Relaxed surfaces of ZrY5N6 (C2/m)

Miller indices refer to the conventional cell with roughly a = 17.7 Å, b = 3.4 Å, c = 5.9 Å, beta = 109.5°. A slab's termination, or an adsorbate's site, needn't be the most stable one. Unless it was free, the lattice is the bulk crystal's, which may come from another functional.

A (311) slab (30 N, 25 Y and 5 Zr atoms), relaxed in r2SCAN:
60
Lattice="6.8321 0 0 0.0059 10.246 0 0 0 25.135" pbc="T T F"
Y 0.013 0.036 7.763
N 1.69 1.725 7.762
N 5.163 1.729 7.789
Y 0.016 3.421 7.8
Y 3.425 3.457 7.769
N 5.052 5.218 7.791
Y 0.019 6.831 7.776
N 1.818 8.442 7.79
N 5.055 8.446 7.808
Y 3.44 10.233 7.766
N 1.785 5.198 7.914
Zr 3.432 6.841 7.962
N 0.006 0.01 10.087
N 3.444 0.023 10.118
N 3.369 3.493 10.113
N 0.086 6.769 10.121
N 3.396 6.798 10.06
Y 1.728 1.733 10.152
Y 5.146 1.74 10.164
N 0.076 3.497 10.164
Zr 1.695 5.103 10.169
Y 5.156 5.122 10.176
Y 1.724 8.561 10.168
Y 5.157 8.567 10.168
N 1.687 5.089 12.489
Y 0.016 0.041 12.575
Y 3.448 0.034 12.568
N 1.663 1.796 12.564
N 5.193 1.781 12.646
Zr 0.024 3.435 12.568
Y 3.44 3.435 12.568
N 5.218 5.073 12.571
Y 0.032 6.829 12.56
Y 3.433 6.836 12.567
N 1.749 8.562 12.571
N 5.137 8.553 12.564
N 6.795 0.1 15.014
Y 1.725 1.748 14.959
Zr 5.186 1.766 14.966
N 3.512 3.377 15.022
N 6.805 3.373 14.971
Y 1.734 5.13 14.971
Y 5.153 5.136 14.983
N 3.437 6.846 15.017
N 0.042 6.86 15.048
Y 1.73 8.548 14.967
Y 5.162 8.554 14.967
N 3.485 0.072 15.075
Zr 3.449 0.029 17.173
N 5.096 1.671 17.221
N 1.828 1.652 17.344
Y 0.032 3.449 17.335
N 1.717 5.141 17.347
N 1.832 8.67 17.327
N 5.068 8.674 17.345
Y 0.029 0.038 17.359
Y 3.455 3.413 17.366
N 5.191 5.145 17.373
Y 0.036 6.834 17.372
Y 3.447 6.882 17.369

A (30-1) slab (30 N, 25 Y and 5 Zr atoms), relaxed in r2SCAN:
60
Lattice="3.4114 0 0 0 20.5314 0 0 0 25.1662" pbc="T T F"
Y 1.706 1.688 7.808
N 0 3.382 7.815
Y 1.706 5.112 7.811
Y 1.706 8.549 7.783
N 0 10.259 7.774
Y 1.706 11.996 7.754
N 0 13.766 7.776
Y 1.706 15.439 7.799
N 0 17.277 7.838
N 0 20.381 7.841
N 0 6.823 7.92
Zr 1.706 18.828 7.987
N 1.706 1.726 10.143
N 1.706 5.231 10.13
Zr 0 6.834 10.143
N 1.706 8.436 10.103
Y 0 10.263 10.135
N 1.706 11.971 10.102
N 1.706 18.827 10.076
Y 0 0.034 10.226
Y 0 3.436 10.187
Y 0 13.702 10.159
N 1.706 15.416 10.204
Y 0 17.081 10.225
N 0 6.845 12.468
Y 1.706 8.545 12.531
N 0 10.294 12.55
Y 1.706 12 12.538
Y 1.706 1.725 12.635
Y 1.706 5.135 12.583
N 0 13.803 12.564
Zr 1.706 15.401 12.583
N 0 16.998 12.602
Y 1.706 18.801 12.628
N 0 20.508 12.616
N 0 3.425 12.698
Y 0 10.236 14.94
Y 0 13.72 14.941
Y 0 0.007 15.031
Zr 0 3.436 15.024
N 1.706 5.039 15.037
Y 0 6.834 14.979
N 1.706 8.544 15.024
N 1.706 15.385 14.962
Y 0 17.099 15.007
N 1.706 1.834 15.063
N 1.706 11.974 15.09
N 1.706 18.83 15.064
N 0 3.447 17.246
Zr 1.706 11.974 17.179
N 0 10.421 17.325
N 0 13.525 17.329
N 0 0.011 17.392
Y 1.706 1.721 17.383
Y 1.706 5.158 17.355
N 0 6.888 17.352
Y 1.706 8.582 17.358
Y 1.706 15.362 17.367
N 0 17.035 17.39
Y 1.706 18.805 17.413

A (40-1) slab (18 N, 15 Y and 3 Zr atoms), relaxed in r2SCAN with the first 14 atoms held:
36
Lattice="3.4114 0 0 1.7057 12.2183 0 0 0 27.1048" pbc="T T F"
Y 3.411 0.964 11.34
N 1.706 2.751 11.707
Zr 3.411 4.31 12.015
N 1.706 5.87 12.324
Y 3.411 7.656 12.691
N 1.706 9.314 13.031
Y 3.411 11.02 13.38
N 3.411 0.459 13.808
Y 1.706 2.155 14.044
N 3.411 3.851 14.28
Y 1.706 5.508 14.709
N 3.411 7.215 15.057
Y 1.706 8.872 15.397
N 3.411 10.659 15.765
N 1.706 7.488 7.881
Zr 3.411 8.612 8.129
N 1.706 10.385 8.414
Y 3.411 11.963 8.645
N 3.411 1.462 9.085
Y 1.706 3.083 9.359
Y 1.706 6.387 9.834
N 3.411 4.68 9.888
N 3.411 8.161 10.264
Y 1.706 9.829 10.669
N 3.411 11.536 11.014
Zr 0 0.001 16.042
N 1.706 1.567 16.405
Y 3.411 3.353 16.715
N 1.706 5.002 17.217
Y 3.411 6.812 17.471
N 1.706 8.456 17.678
Y 3.411 10.087 18.042
N 1.706 11.778 18.246
Y 1.706 1.131 18.668
N 3.411 2.858 19.065
Y 1.706 4.325 19.42
